Relaxed surfaces of Mo5As4 (I4/m)

Miller indices refer to the conventional cell with roughly a = 9.6 Å, c = 3.3 Å. A slab's termination, or an adsorbate's site, needn't be the most stable one. Unless it was free, the lattice is the bulk crystal's, which may come from another functional.

A (001) slab (20 As and 25 Mo atoms), relaxed in r2SCAN:
45
Lattice="9.6198 0 0 0 9.6198 0 0 0 21.1723" pbc="T T F"
As 2.464 0.785 7.147
As 8.835 2.464 7.147
As 0.785 7.156 7.147
As 7.156 8.835 7.147
Mo 0 0 7.393
Mo 3.587 3.115 7.483
Mo 6.505 3.587 7.483
Mo 3.115 6.033 7.483
Mo 6.033 6.505 7.483
As 5.275 1.946 8.915
As 1.946 4.344 8.915
As 7.674 5.275 8.915
As 4.344 7.674 8.915
Mo 7.65 1.086 8.986
Mo 1.086 1.97 8.986
Mo 4.81 4.81 9.013
Mo 8.534 7.65 8.986
Mo 1.97 8.534 8.986
Mo 0 0 10.586
As 2.741 0.665 10.586
As 8.955 2.741 10.586
Mo 3.546 2.968 10.586
Mo 6.651 3.546 10.586
Mo 2.968 6.074 10.586
Mo 6.074 6.651 10.586
As 0.665 6.879 10.586
As 6.879 8.955 10.586
Mo 7.65 1.086 12.186
Mo 1.086 1.97 12.186
Mo 4.81 4.81 12.159
Mo 8.534 7.65 12.186
Mo 1.97 8.534 12.186
As 5.275 1.946 12.257
As 1.946 4.344 12.257
As 7.674 5.275 12.257
As 4.344 7.674 12.257
Mo 3.587 3.115 13.689
Mo 6.505 3.587 13.689
Mo 3.115 6.033 13.689
Mo 6.033 6.505 13.689
Mo 0 0 13.779
As 2.464 0.785 14.025
As 8.835 2.464 14.025
As 0.785 7.156 14.025
As 7.156 8.835 14.025

A (001) slab with H added as an adsorbate (20 As, 1 H and 25 Mo atoms), relaxed in r2SCAN with the first 27 atoms held:
46
Lattice="9.6198 0 0 0 9.6198 0 0 0 21.1723" pbc="T T F"
As 2.464 0.785 5.897
As 8.835 2.464 5.897
As 0.785 7.156 5.897
As 7.156 8.835 5.897
Mo 0 0 6.143
Mo 3.587 3.115 6.233
Mo 6.505 3.587 6.233
Mo 3.115 6.033 6.233
Mo 6.033 6.505 6.233
Mo 7.65 1.086 7.736
As 5.275 1.946 7.665
Mo 1.086 1.97 7.736
As 1.946 4.344 7.665
As 7.674 5.275 7.665
Mo 8.534 7.65 7.736
As 4.344 7.674 7.665
Mo 1.97 8.534 7.736
Mo 4.81 4.81 7.763
Mo 0 0 9.336
As 2.741 0.665 9.336
As 8.955 2.741 9.336
Mo 3.546 2.968 9.336
Mo 6.651 3.546 9.336
Mo 2.968 6.074 9.336
Mo 6.074 6.651 9.336
As 0.665 6.879 9.336
As 6.879 8.955 9.336
Mo 7.643 1.103 10.928
As 5.26 1.856 10.931
Mo 1.095 1.961 10.943
Mo 4.809 4.806 10.924
As 4.335 7.745 10.938
Mo 1.964 8.53 10.929
Mo 8.531 7.645 10.966
As 2.01 4.338 11.085
As 7.574 5.301 11.119
Mo 3.667 3.01 12.429
Mo 6.469 3.441 12.401
Mo 3.26 6.093 12.494
Mo 5.87 6.654 12.504
Mo 0.01 9.614 12.532
As 2.481 0.754 12.774
As 8.843 2.432 12.782
As 0.811 7.182 12.793
As 7.15 8.882 12.765
H 4.541 6.56 13.833

A (001) slab with H added as an adsorbate (20 As, 1 H and 25 Mo atoms), relaxed in r2SCAN with the first 27 atoms held:
46
Lattice="9.6198 0 0 0 9.6198 0 0 0 21.1723" pbc="T T F"
As 2.464 0.785 5.897
As 8.835 2.464 5.897
As 0.785 7.156 5.897
As 7.156 8.835 5.897
Mo 0 0 6.143
Mo 3.587 3.115 6.233
Mo 6.505 3.587 6.233
Mo 3.115 6.033 6.233
Mo 6.033 6.505 6.233
Mo 7.65 1.086 7.736
As 5.275 1.946 7.665
Mo 1.086 1.97 7.736
As 1.946 4.344 7.665
As 7.674 5.275 7.665
Mo 8.534 7.65 7.736
As 4.344 7.674 7.665
Mo 1.97 8.534 7.736
Mo 4.81 4.81 7.763
Mo 0 0 9.336
As 2.741 0.665 9.336
As 8.955 2.741 9.336
Mo 3.546 2.968 9.336
Mo 6.651 3.546 9.336
Mo 2.968 6.074 9.336
Mo 6.074 6.651 9.336
As 0.665 6.879 9.336
As 6.879 8.955 9.336
Mo 7.646 1.087 10.936
Mo 1.087 1.974 10.936
Mo 4.81 4.81 10.879
Mo 8.533 7.646 10.936
Mo 1.974 8.533 10.936
As 5.272 1.942 11.011
As 1.942 4.348 11.011
As 7.678 5.272 11.011
As 4.348 7.678 11.011
Mo 3.567 3.091 12.434
Mo 6.529 3.567 12.434
Mo 3.091 6.053 12.434
Mo 6.053 6.529 12.434
Mo 0 0 12.522
As 2.47 0.777 12.775
As 8.842 2.47 12.775
As 0.777 7.149 12.775
As 7.149 8.842 12.775
H 4.81 4.81 12.935

A (001) slab (20 As and 25 Mo atoms), relaxed in HSE06+D4 with the first 27 atoms held:
45
Lattice="9.6198 0 0 0 9.6198 0 0 0 21.1723" pbc="T T F"
As 2.464 0.785 5.897
As 8.835 2.464 5.897
As 0.785 7.156 5.897
As 7.156 8.835 5.897
Mo 0 0 6.143
Mo 3.587 3.115 6.233
Mo 6.505 3.587 6.233
Mo 3.115 6.033 6.233
Mo 6.033 6.505 6.233
Mo 7.65 1.086 7.736
As 5.275 1.946 7.665
Mo 1.086 1.97 7.736
As 1.946 4.344 7.665
As 7.674 5.275 7.665
Mo 8.534 7.65 7.736
As 4.344 7.674 7.665
Mo 1.97 8.534 7.736
Mo 4.81 4.81 7.763
Mo 0 0 9.336
As 2.741 0.665 9.336
As 8.955 2.741 9.336
Mo 3.546 2.968 9.336
Mo 6.651 3.546 9.336
Mo 2.968 6.074 9.336
Mo 6.074 6.651 9.336
As 0.665 6.879 9.336
As 6.879 8.955 9.336
Mo 7.646 1.084 10.879
As 5.278 1.945 10.933
Mo 1.084 1.974 10.879
As 1.945 4.342 10.933
Mo 4.81 4.81 10.887
As 7.675 5.278 10.933
Mo 8.536 7.646 10.879
As 4.342 7.675 10.933
Mo 1.974 8.536 10.879
Mo 3.569 3.117 12.365
Mo 6.503 3.569 12.365
Mo 3.117 6.051 12.365
Mo 6.051 6.503 12.365
Mo 0 0 12.472
As 2.46 0.769 12.685
As 8.851 2.46 12.685
As 0.769 7.16 12.685
As 7.16 8.851 12.685

A (001) slab with H added as an adsorbate (20 As, 1 H and 25 Mo atoms), relaxed in HSE06+D4 with the first 27 atoms held:
46
Lattice="9.6198 0 0 0 9.6198 0 0 0 21.1723" pbc="T T F"
As 2.464 0.785 5.897
As 8.835 2.464 5.897
As 0.785 7.156 5.897
As 7.156 8.835 5.897
Mo 0 0 6.143
Mo 3.587 3.115 6.233
Mo 6.505 3.587 6.233
Mo 3.115 6.033 6.233
Mo 6.033 6.505 6.233
Mo 7.65 1.086 7.736
As 5.275 1.946 7.665
Mo 1.086 1.97 7.736
As 1.946 4.344 7.665
As 7.674 5.275 7.665
Mo 8.534 7.65 7.736
As 4.344 7.674 7.665
Mo 1.97 8.534 7.736
Mo 4.81 4.81 7.763
Mo 0 0 9.336
As 2.741 0.665 9.336
As 8.955 2.741 9.336
Mo 3.546 2.968 9.336
Mo 6.651 3.546 9.336
Mo 2.968 6.074 9.336
Mo 6.074 6.651 9.336
As 0.665 6.879 9.336
As 6.879 8.955 9.336
Mo 7.632 1.104 10.872
As 5.258 1.862 10.881
Mo 1.091 1.97 10.889
Mo 4.814 4.792 10.882
Mo 8.533 7.643 10.909
As 4.343 7.759 10.867
Mo 1.976 8.531 10.879
As 2.004 4.329 11
As 7.593 5.306 11.036
Mo 3.631 3.017 12.364
Mo 6.431 3.457 12.351
Mo 3.316 6.074 12.427
Mo 5.874 6.64 12.423
Mo 0.009 0 12.471
As 2.469 0.741 12.684
As 8.846 2.435 12.686
As 0.801 7.198 12.714
As 7.16 8.895 12.677
H 4.554 6.652 13.753
